Relaxed structures from a DFT study of these cases:
- a 2-atom W cluster on TiN(111), with a full layer of O in the places of the next N, and H on one O in three
- a single W adatom on TiN(111), with a full layer of O in the places of the next N, and H on one O in three
- a 3-atom W cluster on TiN(111), with a full layer of O in the places of the next N, and H on one O in three
- a 4-atom W cluster on TiN(111), with a full layer of O in the places of the next N, and H on one O in three
- a 5-atom W cluster on TiN(111), with a full layer of O in the places of the next N, and H on one O in three
- a 6-atom W cluster on TiN(111), with a full layer of O in the places of the next N, and H on one O in three

They can include metastable forms and reference structures, such as a clean host or a free molecule. Learned potentials proposed many of the starting structures, and made any amorphous part.

A slab (H4N36O24Ti48W4, net moment 2.4 μB), relaxed in PBEsol with the first 48 atoms held:
116
Lattice="10.3475 0 0 -5.1737 8.9612 0 0 0 28.8" pbc="T T F"
O 4.307 1.491 2
O 9.481 1.491 2
O 1.72 2.984 2
O 6.894 2.984 2
O -0.866 4.478 2
O 4.307 4.478 2
O 1.72 5.971 2
O 6.894 5.971 2
O -0.866 7.465 2
O 4.307 7.465 2
O -3.454 8.958 2
O 1.72 8.958 2
Ti 0.858 1.491 2.95
Ti 6.032 1.491 2.95
Ti 3.445 2.984 2.95
Ti 8.619 2.984 2.95
Ti 0.858 4.478 2.95
Ti 6.032 4.478 2.95
Ti -1.729 5.971 2.95
Ti 3.445 5.971 2.95
Ti 0.858 7.465 2.95
Ti 6.031 7.465 2.95
Ti -1.729 8.958 2.95
Ti 3.445 8.958 2.95
N 2.583 1.491 4.17
N 7.756 1.491 4.17
N -0.004 2.984 4.17
N 5.17 2.984 4.17
N 2.583 4.478 4.17
N 7.756 4.478 4.17
N -0.004 5.971 4.17
N 5.17 5.971 4.17
N -2.591 7.465 4.17
N 2.583 7.465 4.17
N -0.004 8.958 4.17
N 5.17 8.958 4.17
Ti 4.307 1.491 5.389
Ti 9.481 1.491 5.389
Ti 1.72 2.984 5.389
Ti 6.894 2.984 5.389
Ti -0.866 4.478 5.389
Ti 4.307 4.478 5.389
Ti 1.72 5.971 5.389
Ti 6.894 5.971 5.389
Ti -0.866 7.465 5.389
Ti 4.307 7.465 5.389
Ti -3.454 8.958 5.389
Ti 1.72 8.958 5.389
N 0.858 1.492 6.604
N 6.032 1.495 6.604
N -1.722 2.984 6.602
N 3.447 2.984 6.605
N 0.858 4.477 6.604
N 6.032 4.473 6.604
N -1.729 5.975 6.602
N 3.441 5.971 6.603
N 0.861 7.469 6.602
N 6.034 7.461 6.602
N -1.732 8.958 6.603
N 3.444 8.955 6.602
Ti 5.167 0.003 7.817
Ti 2.583 1.496 7.824
Ti 7.761 1.492 7.817
Ti 0.006 2.984 7.842
Ti 5.166 2.984 7.839
Ti 2.583 4.472 7.824
Ti 7.761 4.476 7.817
Ti 0.001 5.976 7.822
Ti 5.167 5.965 7.817
Ti -2.593 7.469 7.836
Ti 2.581 7.461 7.836
Ti 5.175 8.953 7.822
N -0.869 1.504 9.029
N 4.316 1.495 9.035
N 1.714 2.984 9.04
N 6.888 2.984 9.042
N -0.869 4.464 9.029
N 4.316 4.473 9.035
N -3.449 5.978 9.038
N 1.724 5.985 9.036
N -0.875 7.46 9.027
N 4.299 7.47 9.027
N -3.45 8.945 9.036
N 1.725 8.951 9.038
Ti 3.499 0.016 10.173
Ti 8.662 0.068 10.208
Ti 0.849 1.425 10.168
Ti 6.07 1.425 10.222
Ti 3.419 2.984 10.156
Ti 8.544 2.984 10.234
Ti 0.849 4.543 10.168
Ti 6.07 4.544 10.222
Ti -1.685 5.9 10.208
Ti 3.499 5.953 10.173
Ti 0.774 7.47 10.214
Ti 5.948 7.46 10.214
O 5.165 0.002 11.244
O 7.758 1.487 11.231
O 7.758 4.482 11.231
O -0.003 5.978 11.235
O 5.165 5.966 11.243
O 5.171 8.952 11.235
O 2.572 1.447 11.344
O 0.006 2.984 11.333
O 5.183 2.984 11.334
O 2.573 4.521 11.344
O -2.593 7.449 11.345
O 2.581 7.481 11.345
H 0.179 2.984 12.316
H 5.017 2.984 12.322
H -2.582 7.368 12.314
H 2.592 7.561 12.314
W 2.64 1.771 13.309
W 2.639 4.198 13.309
W 1.508 2.984 15.115
W 3.82 2.985 15.093

A slab (H4N36O24Ti48W5, net moment 0.5 μB), relaxed in r2SCAN+rVV10 with the first 48 atoms held:
117
Lattice="10.3475 0 0 -5.1737 8.9612 0 0 0 28.8" pbc="T T F"
O 4.307 1.491 2
O 9.481 1.491 2
O 1.72 2.984 2
O 6.894 2.984 2
O -0.866 4.478 2
O 4.307 4.478 2
O 1.72 5.971 2
O 6.894 5.971 2
O -0.866 7.465 2
O 4.307 7.465 2
O -3.454 8.958 2
O 1.72 8.958 2
Ti 0.858 1.491 2.95
Ti 6.032 1.491 2.95
Ti 3.445 2.984 2.95
Ti 8.618 2.984 2.95
Ti 0.858 4.478 2.95
Ti 6.032 4.478 2.95
Ti -1.729 5.971 2.95
Ti 3.445 5.971 2.95
Ti 0.858 7.465 2.95
Ti 6.031 7.465 2.95
Ti -1.729 8.958 2.95
Ti 3.445 8.958 2.95
N 2.583 1.491 4.17
N 7.756 1.491 4.17
N -0.004 2.984 4.17
N 5.17 2.984 4.17
N 2.583 4.478 4.17
N 7.756 4.478 4.17
N -0.004 5.971 4.17
N 5.17 5.971 4.17
N -2.591 7.465 4.17
N 2.583 7.465 4.17
N -0.004 8.958 4.17
N 5.17 8.958 4.17
Ti 4.307 1.491 5.389
Ti 9.481 1.491 5.389
Ti 1.72 2.984 5.389
Ti 6.894 2.984 5.389
Ti -0.866 4.478 5.389
Ti 4.307 4.478 5.389
Ti 1.72 5.971 5.389
Ti 6.894 5.971 5.389
Ti -0.866 7.465 5.389
Ti 4.307 7.465 5.389
Ti -3.454 8.958 5.389
Ti 1.72 8.958 5.389
N 0.86 1.488 6.618
N 6.033 1.497 6.622
N 3.447 2.98 6.623
N 8.622 2.985 6.615
N 0.856 4.476 6.615
N 6.022 4.473 6.612
N -1.732 5.977 6.614
N 3.439 5.974 6.622
N 0.866 7.471 6.613
N 6.03 7.462 6.622
N -1.725 8.958 6.622
N 3.448 8.954 6.623
Ti 7.761 1.486 7.836
Ti 2.584 4.471 7.837
Ti 7.739 4.48 7.833
Ti 0.002 5.987 7.833
Ti 5.158 5.96 7.849
Ti 0.007 0.001 7.854
Ti 5.186 0.002 7.851
Ti 2.574 1.484 7.854
Ti 0.005 2.969 7.874
Ti 5.17 2.985 7.884
Ti -2.599 7.479 7.868
Ti 2.582 7.465 7.883
N -0.868 4.479 9.033
N -0.862 1.492 9.066
N 4.317 1.499 9.081
N 1.718 2.981 9.066
N 6.869 2.986 9.068
N 4.313 4.475 9.076
N -3.445 5.97 9.061
N 1.732 5.995 9.068
N -0.87 7.459 9.062
N 4.295 7.46 9.08
N -3.446 8.946 9.087
N 1.72 8.952 9.077
Ti 3.518 0.011 10.222
Ti 8.617 0.053 10.217
Ti 0.881 1.453 10.214
Ti 3.398 3.012 10.218
Ti 8.545 3.015 10.184
Ti 0.867 4.556 10.183
Ti 5.985 7.406 10.219
Ti 6.068 1.436 10.263
Ti 6.068 4.551 10.267
Ti -1.684 5.894 10.255
Ti 3.475 5.913 10.262
Ti 0.776 7.47 10.267
O -0.037 3.04 11.234
O 7.757 4.479 11.272
O -0.005 5.971 11.273
O 5.164 5.961 11.302
O 0.008 8.958 11.303
O 2.668 1.459 11.396
O 5.167 2.998 11.406
O -2.58 7.445 11.402
O 2.572 7.475 11.405
O 5.156 8.866 11.388
O 7.806 1.553 11.48
O 2.506 4.468 11.479
H -0.099 3.149 12.271
H 5.139 3.058 12.37
H -2.524 7.347 12.361
H 2.538 7.531 12.369
W 0.091 0.401 13.295
W 2.175 1.617 13.302
W 1.852 3.93 13.343
W 8.601 1.835 13.354
W 0.052 2.873 14.491

A slab (H4N36O24Ti48W5, net moment 0.1 μB), relaxed in r2SCAN+rVV10 with the first 48 atoms held:
117
Lattice="10.3475 0 0 -5.1737 8.9612 0 0 0 28.8" pbc="T T F"
O 4.307 1.491 2
O 9.481 1.491 2
O 1.72 2.984 2
O 6.894 2.984 2
O -0.866 4.478 2
O 4.307 4.478 2
O 1.72 5.971 2
O 6.894 5.971 2
O -0.866 7.465 2
O 4.307 7.465 2
O -3.454 8.958 2
O 1.72 8.958 2
Ti 0.858 1.491 2.95
Ti 6.032 1.491 2.95
Ti 3.445 2.984 2.95
Ti 8.618 2.984 2.95
Ti 0.858 4.478 2.95
Ti 6.032 4.478 2.95
Ti -1.729 5.971 2.95
Ti 3.445 5.971 2.95
Ti 0.858 7.465 2.95
Ti 6.031 7.465 2.95
Ti -1.729 8.958 2.95
Ti 3.445 8.958 2.95
N 2.583 1.491 4.17
N 7.756 1.491 4.17
N -0.004 2.984 4.17
N 5.17 2.984 4.17
N 2.583 4.478 4.17
N 7.756 4.478 4.17
N -0.004 5.971 4.17
N 5.17 5.971 4.17
N -2.591 7.465 4.17
N 2.583 7.465 4.17
N -0.004 8.958 4.17
N 5.17 8.958 4.17
Ti 4.307 1.491 5.389
Ti 9.481 1.491 5.389
Ti 1.72 2.984 5.389
Ti 6.894 2.984 5.389
Ti -0.866 4.478 5.389
Ti 4.307 4.478 5.389
Ti 1.72 5.971 5.389
Ti 6.894 5.971 5.389
Ti -0.866 7.465 5.389
Ti 4.307 7.465 5.389
Ti -3.454 8.958 5.389
Ti 1.72 8.958 5.389
N 0.86 1.494 6.609
N 6.028 1.5 6.625
N 3.458 2.986 6.619
N 8.616 2.984 6.622
N 0.86 4.477 6.617
N 6.025 4.467 6.622
N -1.731 5.965 6.613
N 3.44 5.972 6.62
N 0.856 7.468 6.618
N 6.033 7.462 6.609
N -1.723 8.956 6.619
N 3.438 8.959 6.615
Ti 2.585 1.5 7.817
Ti 7.753 1.481 7.834
Ti -0.005 5.973 7.821
Ti 5.174 5.969 7.824
Ti -2.585 7.458 7.847
Ti 5.163 8.96 7.829
Ti 5.181 0.012 7.876
Ti -0.005 2.982 7.856
Ti 5.17 2.986 7.912
Ti 2.588 4.464 7.868
Ti 7.736 4.475 7.874
Ti 2.578 7.473 7.859
N 1.724 3.004 9.05
N -3.432 5.953 9.048
N -3.424 8.955 9.029
N 4.313 1.505 9.1
N 9.467 1.503 9.053
N 6.874 2.982 9.104
N -0.862 4.47 9.069
N 4.314 4.467 9.099
N 1.723 5.983 9.071
N -0.884 7.461 9.072
N 4.29 7.457 9.05
N 1.718 8.954 9.077
Ti 0.909 1.49 10.116
Ti 6.026 7.409 10.127
Ti 8.616 0.043 10.192
Ti 0.767 7.468 10.245
Ti 3.491 0.056 10.264
Ti 6.071 1.431 10.285
Ti 3.36 2.968 10.282
Ti 8.545 3.001 10.252
Ti 0.895 4.545 10.26
Ti 6.052 4.569 10.286
Ti -1.69 5.896 10.271
Ti 3.475 5.894 10.26
O -5.073 8.921 11.17
O -0.005 3.002 11.343
O 2.572 4.481 11.29
O 7.755 4.487 11.296
O -0.004 5.969 11.272
O -0.002 8.951 11.298
O 5.157 2.996 11.423
O 5.111 6.154 11.443
O 2.537 7.427 11.392
O -2.587 7.453 11.365
O 2.486 1.433 11.469
O 7.831 1.461 11.541
H -0.163 2.978 12.341
H -2.703 7.488 12.334
H 5.124 3.012 12.385
H 2.393 7.416 12.361
W 4.803 7.939 12.995
W 1.071 0.97 13.077
W 8.6 0.9 13.382
W -0.319 2.27 14.682
W 0.386 0.009 15.105

A slab (H4N36O24Ti48W5), relaxed in r2SCAN+rVV10 with the first 48 atoms held:
117
Lattice="10.3475 0 0 -5.1737 8.9612 0 0 0 28.8" pbc="T T F"
O 4.307 1.491 2
O 9.481 1.491 2
O 1.72 2.984 2
O 6.894 2.984 2
O -0.866 4.478 2
O 4.307 4.478 2
O 1.72 5.971 2
O 6.894 5.971 2
O -0.866 7.465 2
O 4.307 7.465 2
O -3.454 8.958 2
O 1.72 8.958 2
Ti 0.858 1.491 2.95
Ti 6.032 1.491 2.95
Ti 3.445 2.984 2.95
Ti 8.618 2.984 2.95
Ti 0.858 4.478 2.95
Ti 6.032 4.478 2.95
Ti -1.729 5.971 2.95
Ti 3.445 5.971 2.95
Ti 0.858 7.465 2.95
Ti 6.031 7.465 2.95
Ti -1.729 8.958 2.95
Ti 3.445 8.958 2.95
N 2.583 1.491 4.17
N 7.756 1.491 4.17
N -0.004 2.984 4.17
N 5.17 2.984 4.17
N 2.583 4.478 4.17
N 7.756 4.478 4.17
N -0.004 5.971 4.17
N 5.17 5.971 4.17
N -2.591 7.465 4.17
N 2.583 7.465 4.17
N -0.004 8.958 4.17
N 5.17 8.958 4.17
Ti 4.307 1.491 5.389
Ti 9.481 1.491 5.389
Ti 1.72 2.984 5.389
Ti 6.894 2.984 5.389
Ti -0.866 4.478 5.389
Ti 4.307 4.478 5.389
Ti 1.72 5.971 5.389
Ti 6.894 5.971 5.389
Ti -0.866 7.465 5.389
Ti 4.307 7.465 5.389
Ti -3.454 8.958 5.389
Ti 1.72 8.958 5.389
N 0.858 1.484 6.614
N 6.028 1.492 6.621
N 3.443 2.989 6.619
N 8.62 2.98 6.61
N 0.864 4.476 6.62
N 6.025 4.478 6.613
N -1.727 5.974 6.609
N 3.439 5.981 6.627
N 0.87 7.466 6.621
N 6.03 7.465 6.62
N 3.439 8.947 6.622
N -1.726 8.958 6.615
Ti 2.585 1.491 7.821
Ti 7.765 1.486 7.82
Ti 0.003 2.975 7.845
Ti 7.749 4.478 7.827
Ti -0.005 5.978 7.816
Ti 5.166 5.965 7.833
Ti 5.167 2.993 7.863
Ti 2.591 4.495 7.878
Ti -2.592 7.463 7.854
Ti 2.58 7.466 7.913
Ti 0.004 8.946 7.868
Ti 5.15 8.957 7.874
N -0.845 1.469 9.049
N -0.838 4.472 9.03
N 4.311 1.507 9.067
N 1.703 2.986 9.078
N 6.88 2.976 9.053
N 4.3 4.475 9.07
N 1.721 5.984 9.107
N 6.881 5.989 9.05
N -0.866 7.481 9.052
N 4.29 7.46 9.101
N 1.727 8.946 9.1
N -3.446 8.952 9.068
Ti 8.617 2.925 10.121
Ti -1.683 5.958 10.119
Ti 3.491 0.073 10.249
Ti 6.017 4.53 10.181
Ti 5.962 7.484 10.25
Ti 8.643 0.071 10.281
Ti 0.898 1.417 10.27
Ti 6.053 1.413 10.254
Ti 3.358 2.986 10.25
Ti 0.893 4.547 10.286
Ti 3.497 5.911 10.291
Ti 0.76 7.439 10.287
O -2.515 4.421 11.179
O 0 0.001 11.298
O 5.16 0 11.291
O 2.585 1.489 11.271
O 2.58 4.472 11.297
O 0 2.97 11.37
O 5.146 2.986 11.353
O -0.161 5.905 11.445
O -2.578 7.497 11.369
O 2.567 7.47 11.423
O 7.747 1.604 11.464
O 5.248 5.964 11.546
H -0.127 2.989 12.338
H 5.042 3.17 12.338
H -2.609 7.587 12.347
H 2.547 7.496 12.385
W 7.436 3.075 13.04
W -1.853 5.295 13.039
W 6.134 5.55 13.381
W 5.61 3.629 14.657
W 7.93 4.071 15.101

A slab (H4N36O24Ti48W5, net moment 0.5 μB), relaxed in r2SCAN+rVV10 with the first 48 atoms held:
117
Lattice="10.3475 0 0 -5.1737 8.9612 0 0 0 28.8" pbc="T T F"
O 4.307 1.491 2
O 9.481 1.491 2
O 1.72 2.984 2
O 6.894 2.984 2
O -0.866 4.478 2
O 4.307 4.478 2
O 1.72 5.971 2
O 6.894 5.971 2
O -0.866 7.465 2
O 4.307 7.465 2
O -3.454 8.958 2
O 1.72 8.958 2
Ti 0.858 1.491 2.95
Ti 6.032 1.491 2.95
Ti 3.445 2.984 2.95
Ti 8.618 2.984 2.95
Ti 0.858 4.478 2.95
Ti 6.032 4.478 2.95
Ti -1.729 5.971 2.95
Ti 3.445 5.971 2.95
Ti 0.858 7.465 2.95
Ti 6.031 7.465 2.95
Ti -1.729 8.958 2.95
Ti 3.445 8.958 2.95
N 2.583 1.491 4.17
N 7.756 1.491 4.17
N -0.004 2.984 4.17
N 5.17 2.984 4.17
N 2.583 4.478 4.17
N 7.756 4.478 4.17
N -0.004 5.971 4.17
N 5.17 5.971 4.17
N -2.591 7.465 4.17
N 2.583 7.465 4.17
N -0.004 8.958 4.17
N 5.17 8.958 4.17
Ti 4.307 1.491 5.389
Ti 9.481 1.491 5.389
Ti 1.72 2.984 5.389
Ti 6.894 2.984 5.389
Ti -0.866 4.478 5.389
Ti 4.307 4.478 5.389
Ti 1.72 5.971 5.389
Ti 6.894 5.971 5.389
Ti -0.866 7.465 5.389
Ti 4.307 7.465 5.389
Ti -3.454 8.958 5.389
Ti 1.72 8.958 5.389
N 3.445 -0.001 6.618
N 0.862 1.497 6.618
N 6.034 1.488 6.621
N 3.455 2.991 6.615
N 8.622 2.973 6.621
N 0.862 4.481 6.612
N 6.03 4.469 6.618
N -1.735 5.97 6.611
N 3.44 5.976 6.613
N 0.857 7.466 6.622
N 6.031 7.464 6.615
N 3.444 8.959 6.618
Ti 0.001 0.009 7.838
Ti 0.012 3.006 7.843
Ti 2.593 4.474 7.84
Ti 7.765 4.465 7.843
Ti -0.022 5.965 7.839
Ti 5.16 5.958 7.827
Ti -2.589 7.465 7.836
Ti 2.597 1.513 7.852
Ti 7.75 1.474 7.874
Ti 5.18 2.97 7.865
Ti 2.581 7.477 7.852
Ti 0.001 8.956 7.852
N 1.735 0 9.042
N 1.719 5.976 9.041
N 4.318 7.47 9.021
N 4.301 1.526 9.078
N 9.482 1.466 9.09
N 1.702 2.968 9.071
N 6.877 2.996 9.078
N -0.87 4.456 9.051
N 4.306 4.492 9.089
N -3.418 5.973 9.053
N -0.878 7.467 9.07
N 1.733 8.951 9.091
Ti 3.436 0.08 10.214
Ti 6.033 1.473 10.21
Ti 8.569 3.009 10.224
Ti 0.861 4.491 10.193
Ti 3.457 6.014 10.246
Ti 0.831 7.469 10.208
Ti 6.014 7.462 10.181
Ti 0.893 1.417 10.27
Ti 3.352 3.025 10.271
Ti 6.081 4.553 10.256
Ti -1.651 5.898 10.256
Ti 3.457 8.883 10.325
O 2.582 1.514 11.279
O 7.769 1.488 11.343
O -2.581 4.481 11.271
O 5.068 0.045 11.428
O -0.024 2.969 11.399
O 5.166 3.009 11.398
O 2.491 4.562 11.406
O 0.013 5.915 11.36
O 5.257 5.971 11.401
O -2.568 7.455 11.376
O -5.024 8.959 11.398
H -2.577 7.434 12.339
H -0.136 2.98 12.361
H 5.181 3.001 12.362
W 1.902 6.376 12.444
W 4.333 7.471 12.45
W 0.657 8.418 13.133
W 7.965 0.608 13.178
O 8.605 2.196 14.058
W 2.775 7.481 14.415
H 8.142 2.689 14.739

A slab (H4N36O24Ti48W5, net moment 0.6 μB), relaxed in RPBE with the first 48 atoms held:
117
Lattice="10.3475 0 0 -5.1737 8.9612 0 0 0 28.8" pbc="T T F"
O 4.307 1.491 2
O 9.481 1.491 2
O 1.72 2.984 2
O 6.894 2.984 2
O -0.866 4.478 2
O 4.307 4.478 2
O 1.72 5.971 2
O 6.894 5.971 2
O -0.866 7.465 2
O 4.307 7.465 2
O -3.454 8.958 2
O 1.72 8.958 2
Ti 0.858 1.491 2.95
Ti 6.032 1.491 2.95
Ti 3.445 2.984 2.95
Ti 8.619 2.984 2.95
Ti 0.858 4.478 2.95
Ti 6.032 4.478 2.95
Ti -1.729 5.971 2.95
Ti 3.445 5.971 2.95
Ti 0.858 7.465 2.95
Ti 6.031 7.465 2.95
Ti -1.729 8.958 2.95
Ti 3.445 8.958 2.95
N 2.583 1.491 4.17
N 7.756 1.491 4.17
N -0.004 2.984 4.17
N 5.17 2.984 4.17
N 2.583 4.478 4.17
N 7.756 4.478 4.17
N -0.004 5.971 4.17
N 5.17 5.971 4.17
N -2.591 7.465 4.17
N 2.583 7.465 4.17
N -0.004 8.958 4.17
N 5.17 8.958 4.17
Ti 4.307 1.491 5.389
Ti 9.481 1.491 5.389
Ti 1.72 2.984 5.389
Ti 6.894 2.984 5.389
Ti -0.866 4.478 5.389
Ti 4.307 4.478 5.389
Ti 1.72 5.971 5.389
Ti 6.894 5.971 5.389
Ti -0.866 7.465 5.389
Ti 4.307 7.465 5.389
Ti -3.454 8.958 5.389
Ti 1.72 8.958 5.389
N 8.622 2.985 6.648
N 0.856 4.476 6.648
N 6.023 4.474 6.645
N -1.731 5.976 6.646
N 0.865 7.471 6.645
N 0.86 1.488 6.651
N 6.033 1.497 6.654
N 3.447 2.98 6.655
N 3.439 5.973 6.654
N 6.029 7.461 6.654
N -1.725 8.959 6.654
N 3.448 8.954 6.655
Ti 0.008 0 7.908
Ti 5.185 0.001 7.903
Ti 2.574 1.483 7.908
Ti 7.762 1.487 7.89
Ti 0.005 2.969 7.925
Ti 5.172 2.985 7.935
Ti 2.583 4.471 7.89
Ti 7.74 4.479 7.886
Ti 0.003 5.986 7.886
Ti 5.159 5.96 7.901
Ti -2.6 7.481 7.917
Ti 2.581 7.463 7.934
N -0.861 1.492 9.141
N 1.717 2.98 9.141
N 6.871 2.986 9.141
N -0.864 4.473 9.112
N 4.309 4.473 9.15
N -3.448 5.974 9.132
N 1.73 5.993 9.141
N -0.871 7.463 9.133
N 1.724 8.955 9.15
N 4.319 1.502 9.157
N 4.292 7.46 9.157
N -3.444 8.943 9.16
Ti 3.516 0.014 10.317
Ti 8.62 0.056 10.316
Ti 0.883 1.449 10.3
Ti 3.393 3.01 10.318
Ti 8.539 3.008 10.286
Ti 0.876 4.558 10.285
Ti -1.685 5.896 10.34
Ti 5.982 7.41 10.314
Ti 6.069 1.438 10.355
Ti 6.066 4.55 10.352
Ti 3.473 5.913 10.354
Ti 0.778 7.471 10.353
O -0.033 3.032 11.363
O 7.755 4.485 11.39
O -0.009 5.976 11.391
O 5.164 5.959 11.422
O 0.01 8.957 11.423
O 2.662 1.46 11.547
O 5.17 3.001 11.534
O -2.576 7.439 11.53
O 2.569 7.474 11.534
O 5.157 8.874 11.539
O 7.821 1.552 11.636
O 2.499 4.456 11.636
H -0.07 3.098 12.392
H 5.141 3.071 12.503
H -2.515 7.331 12.493
H 2.526 7.538 12.502
W 0.089 0.381 13.481
W 2.192 1.608 13.488
W 1.881 3.929 13.547
W 8.59 1.811 13.559
W 0.065 2.861 14.722

A slab (H4N36O24Ti48W5, net moment 0.4 μB), relaxed in PBEsol with the first 48 atoms held:
117
Lattice="10.3475 0 0 -5.1737 8.9612 0 0 0 28.8" pbc="T T F"
O 4.307 1.491 2
O 9.481 1.491 2
O 1.72 2.984 2
O 6.894 2.984 2
O -0.866 4.478 2
O 4.307 4.478 2
O 1.72 5.971 2
O 6.894 5.971 2
O -0.866 7.465 2
O 4.307 7.465 2
O -3.454 8.958 2
O 1.72 8.958 2
Ti 0.858 1.491 2.95
Ti 6.032 1.491 2.95
Ti 3.445 2.984 2.95
Ti 8.619 2.984 2.95
Ti 0.858 4.478 2.95
Ti 6.032 4.478 2.95
Ti -1.729 5.971 2.95
Ti 3.445 5.971 2.95
Ti 0.858 7.465 2.95
Ti 6.031 7.465 2.95
Ti -1.729 8.958 2.95
Ti 3.445 8.958 2.95
N 2.583 1.491 4.17
N 7.756 1.491 4.17
N -0.004 2.984 4.17
N 5.17 2.984 4.17
N 2.583 4.478 4.17
N 7.756 4.478 4.17
N -0.004 5.971 4.17
N 5.17 5.971 4.17
N -2.591 7.465 4.17
N 2.583 7.465 4.17
N -0.004 8.958 4.17
N 5.17 8.958 4.17
Ti 4.307 1.491 5.389
Ti 9.481 1.491 5.389
Ti 1.72 2.984 5.389
Ti 6.894 2.984 5.389
Ti -0.866 4.478 5.389
Ti 4.307 4.478 5.389
Ti 1.72 5.971 5.389
Ti 6.894 5.971 5.389
Ti -0.866 7.465 5.389
Ti 4.307 7.465 5.389
Ti -3.454 8.958 5.389
Ti 1.72 8.958 5.389
N 0.86 1.488 6.608
N 6.033 1.497 6.607
N -1.724 2.985 6.603
N 3.446 2.979 6.61
N 0.856 4.474 6.603
N 6.023 4.473 6.598
N -1.731 5.976 6.601
N 3.439 5.974 6.607
N 0.866 7.471 6.598
N 6.03 7.463 6.609
N -1.726 8.959 6.609
N 3.449 8.955 6.61
Ti 0.007 0 7.835
Ti 5.185 0.001 7.821
Ti 2.574 1.483 7.835
Ti 7.76 1.488 7.814
Ti 2.583 4.473 7.815
Ti 7.74 4.48 7.808
Ti 0.002 5.987 7.808
Ti 5.159 5.96 7.82
Ti -2.598 7.478 7.844
Ti 0.006 2.967 7.856
Ti 5.172 2.986 7.858
Ti 2.58 7.464 7.858
N -0.857 1.492 9.039
N 4.319 1.5 9.044
N 1.715 2.977 9.039
N 6.868 2.986 9.032
N -0.867 4.478 9.002
N 4.312 4.475 9.039
N -3.446 5.97 9.023
N 1.732 5.995 9.032
N -0.869 7.458 9.024
N 4.293 7.459 9.044
N 1.72 8.953 9.039
N -3.448 8.949 9.059
Ti 8.54 3.016 10.148
Ti 0.869 4.561 10.148
Ti 3.521 0.006 10.175
Ti 8.617 0.049 10.171
Ti 6.064 1.434 10.214
Ti 0.879 1.455 10.206
Ti 3.401 3.011 10.172
Ti 6.069 4.548 10.217
Ti -1.685 5.896 10.209
Ti 3.478 5.915 10.214
Ti 5.986 7.403 10.174
Ti 0.779 7.468 10.217
O -0.044 3.052 11.173
O 7.755 4.483 11.227
O -0.008 5.975 11.227
O 5.166 5.957 11.252
O -2.581 7.447 11.35
O 0.01 8.954 11.252
O 2.707 1.46 11.354
O 7.798 1.544 11.439
O 5.168 2.998 11.35
O 2.517 4.47 11.439
O 2.572 7.474 11.35
O 5.135 8.837 11.351
H -0.092 3.132 12.234
H 5.109 3.053 12.323
H -2.542 7.381 12.323
H 2.555 7.554 12.323
W 0.076 0.438 13.225
W 2.156 1.645 13.226
W 8.597 1.838 13.285
W 1.856 3.927 13.281
W 0.045 2.895 14.418

A slab (H4N36O24Ti48W5), relaxed in RPBE with the first 48 atoms held:
117
Lattice="10.3475 0 0 -5.1737 8.9612 0 0 0 28.8" pbc="T T F"
O 4.307 1.491 2
O 9.481 1.491 2
O 1.72 2.984 2
O 6.894 2.984 2
O -0.866 4.478 2
O 4.307 4.478 2
O 1.72 5.971 2
O 6.894 5.971 2
O -0.866 7.465 2
O 4.307 7.465 2
O -3.454 8.958 2
O 1.72 8.958 2
Ti 0.858 1.491 2.95
Ti 6.032 1.491 2.95
Ti 3.445 2.984 2.95
Ti 8.619 2.984 2.95
Ti 0.858 4.478 2.95
Ti 6.032 4.478 2.95
Ti -1.729 5.971 2.95
Ti 3.445 5.971 2.95
Ti 0.858 7.465 2.95
Ti 6.031 7.465 2.95
Ti -1.729 8.958 2.95
Ti 3.445 8.958 2.95
N 2.583 1.491 4.17
N 7.756 1.491 4.17
N -0.004 2.984 4.17
N 5.17 2.984 4.17
N 2.583 4.478 4.17
N 7.756 4.478 4.17
N -0.004 5.971 4.17
N 5.17 5.971 4.17
N -2.591 7.465 4.17
N 2.583 7.465 4.17
N -0.004 8.958 4.17
N 5.17 8.958 4.17
Ti 4.307 1.491 5.389
Ti 9.481 1.491 5.389
Ti 1.72 2.984 5.389
Ti 6.894 2.984 5.389
Ti -0.866 4.478 5.389
Ti 4.307 4.478 5.389
Ti 1.72 5.971 5.389
Ti 6.894 5.971 5.389
Ti -0.866 7.465 5.389
Ti 4.307 7.465 5.389
Ti -3.454 8.958 5.389
Ti 1.72 8.958 5.389
N 0.861 1.493 6.648
N 0.857 4.476 6.649
N 6.026 4.468 6.647
N -1.73 5.971 6.647
N 0.857 7.471 6.65
N 6.034 7.464 6.643
N 6.03 1.497 6.655
N 3.453 2.982 6.654
N 8.621 2.982 6.651
N 3.44 5.973 6.65
N -1.723 8.959 6.655
N 3.443 8.959 6.651
Ti 5.182 0.013 7.935
Ti 10.346 -0.001 7.894
Ti 2.58 1.494 7.886
Ti 7.752 1.486 7.891
Ti -0.002 2.977 7.915
Ti 5.172 2.979 7.945
Ti 2.583 4.467 7.909
Ti 7.742 4.475 7.91
Ti 0 5.976 7.876
Ti 5.173 5.969 7.873
Ti -2.59 7.47 7.904
Ti 2.579 7.47 7.908
N 9.48 1.496 9.135
N 1.718 2.992 9.135
N -0.862 4.473 9.132
N -3.437 5.956 9.117
N 1.724 5.991 9.141
N 4.291 7.458 9.128
N -3.432 8.953 9.128
N 1.717 8.955 9.148
N 4.316 1.504 9.176
N 6.876 2.979 9.162
N 4.309 4.465 9.159
N -0.88 7.469 9.15
Ti 6.008 7.399 10.247
Ti 8.605 0.047 10.289
Ti 0.903 1.461 10.265
Ti 8.546 3.003 10.323
Ti 0.9 4.554 10.329
Ti 3.483 0.057 10.36
Ti 6.075 1.439 10.379
Ti 3.36 2.976 10.365
Ti 6.063 4.554 10.358
Ti -1.689 5.899 10.351
Ti 3.48 5.894 10.351
Ti 0.772 7.474 10.353
O 5.216 8.867 11.347
O -0.006 3.036 11.45
O -2.591 4.486 11.403
O 2.571 4.486 11.408
O -0.006 5.972 11.393
O 0.002 8.957 11.424
O 5.161 2.999 11.546
O 5.156 6.02 11.452
O -2.586 7.454 11.509
O 2.573 7.45 11.531
O 2.511 1.488 11.667
O 7.851 1.517 11.695
H -0.195 3.093 12.448
H 5.152 3.038 12.513
H -2.637 7.504 12.482
H 2.482 7.514 12.506
W 4.964 8.416 13.348
W 1.305 1.45 13.452
W 8.716 1.29 13.603
W -0.278 2.799 14.896
W 0.469 0.58 15.492
